Relaxed surfaces of YRu2Si2 (I4/mmm)

Miller indices refer to the conventional cell with roughly a = 4.2 Å, c = 9.5 Å. A slab's termination, or an adsorbate's site, needn't be the most stable one. Unless it was free, the lattice is the bulk crystal's, which may come from another functional.

A (001) slab (12 Ru, 12 Si and 6 Y atoms), relaxed in r2SCAN:
30
Lattice="5.8922 0 0 0 5.8922 0 0 0 29.5989" pbc="T T F"
Y 0 0 8.086
Si 2.946 0 8.924
Si 0 2.946 8.924
Ru 1.497 1.496 10.032
Ru 4.395 1.496 10.032
Ru 1.497 4.396 10.032
Ru 4.395 4.396 10.032
Si 0 0 11.148
Si 2.946 2.946 11.205
Y 2.946 0 12.398
Y 0 2.946 12.406
Si 0 0 13.676
Si 2.946 2.946 13.7
Ru 1.472 1.473 14.799
Ru 4.42 1.473 14.799
Ru 1.472 4.419 14.799
Ru 4.42 4.419 14.799
Si 2.946 0 15.899
Si 0 2.946 15.923
Y 0 0 17.193
Y 2.946 2.946 17.201
Si 2.946 0 18.394
Si 0 2.946 18.451
Ru 1.497 1.45 19.567
Ru 4.395 1.45 19.567
Ru 1.497 4.443 19.567
Ru 4.395 4.443 19.567
Si 0 0 20.675
Si 2.946 2.946 20.675
Y 0 2.946 21.513

A (001) slab (6 Ru, 6 Si and 3 Y atoms), relaxed in r2SCAN with the first 5 atoms held:
15
Lattice="4.1664 0 0 0 4.1664 0 0 0 28.3315" pbc="T T F"
Si 2.083 2.083 12.416
Ru 2.083 0 13.532
Ru 0 2.083 13.532
Si 0 0 14.648
Y 2.083 2.083 15.915
Si 0 0 7.768
Ru 2.083 0 8.777
Ru 0 2.083 8.777
Si 2.083 2.083 9.86
Y 0 0 11.106
Si 0 0 17.176
Ru 2.083 0 18.333
Ru 0 2.083 18.333
Si 2.083 2.083 19.532
Y 0 0 20.35
